Relaxed crystal structures

Mg4As2O (Pnma), relaxed in r2SCAN+rVV10:
{"group": "Pbnm", "cell": {"a": 5.733, "b": 12.806, "c": 7.69}, "sites": [["As", "4a", 0, 0, 0], ["As", "4c", 0.9846, 0.2832, 0.25], ["O", "4c", 0.4448, 0.0974, 0.25], ["Mg", "4c", 0.7803, 0.0928, 0.25], ["Mg", "4c", 0.2166, 0.4575, 0.25], ["Mg", "8d", 0.2762, 0.1604, 0.0493]]}

Mg4As2O (I4/mmm), relaxed in r2SCAN+rVV10:
{"group": "I4/mmm", "cell": {"a": 4.072, "c": 13.71}, "sites": [["Mg", "4c", 0, 0.5, 0], ["Mg", "4e", 0, 0, 0.1678], ["As", "4e", 0, 0, 0.36], ["O", "2a", 0, 0, 0]]}

Ca4As2O (Pnma), relaxed in r2SCAN+rVV10:
{"group": "Pbnm", "cell": {"a": 6.442, "b": 14.185, "c": 8.517}, "sites": [["As", "4a", 0, 0, 0], ["As", "4c", 0.9838, 0.2781, 0.25], ["O", "4c", 0.4265, 0.0956, 0.25], ["Ca", "4c", 0.7692, 0.091, 0.25], ["Ca", "4c", 0.225, 0.4514, 0.25], ["Ca", "8d", 0.267, 0.1623, 0.0439]]}

Be4As2O (R-3), relaxed in r2SCAN+rVV10:
{"group": "R-3", "cell": {"a": 14.508, "c": 10.229}, "sites": [["As", "18f", 0.035, 0.2042, 0.0937], ["As", "18f", 0.0445, 0.2313, 0.424], ["O", "18f", 0.2252, 0.1883, 0.2519], ["Be", "18f", 0.1519, 0.2535, 0.2587], ["Be", "18f", 0.3287, 0.3067, 0.241], ["Be", "18f", 0.2238, 0.123, 0.3803], ["Be", "18f", 0.1904, 0.1231, 0.115]]}

Mg4As2O (R-3), relaxed in r2SCAN+rVV10:
{"group": "R-3", "cell": {"a": 16.539, "c": 10.754}, "sites": [["As", "18f", 0.0664, 0.193, 0.1215], ["As", "18f", 0.0231, 0.2451, 0.4263], ["O", "18f", 0.2609, 0.1893, 0.2376], ["Mg", "18f", 0.1838, 0.2437, 0.3165], ["Mg", "18f", 0.3619, 0.3045, 0.1558], ["Mg", "18f", 0.2993, 0.1567, 0.3942], ["Mg", "18f", 0.1629, 0.1057, 0.1173]]}

Ca4As2O (I-42d), relaxed in r2SCAN+rVV10:
{"group": "I-42d", "cell": {"a": 9.477, "c": 8.847}, "sites": [["O", "4a", 0, 0, 0], ["As", "8d", 0.2715, 0.25, 0.125], ["Ca", "16e", 0.0486, 0.206, 0.8868]]}

Be4As2O (I-42d), relaxed in r2SCAN+rVV10:
{"group": "I-42d", "cell": {"a": 7.518, "c": 6.96}, "sites": [["O", "4a", 0, 0, 0], ["As", "8d", 0.3207, 0.25, 0.125], ["Be", "16e", 0.002, 0.1784, 0.8646]]}
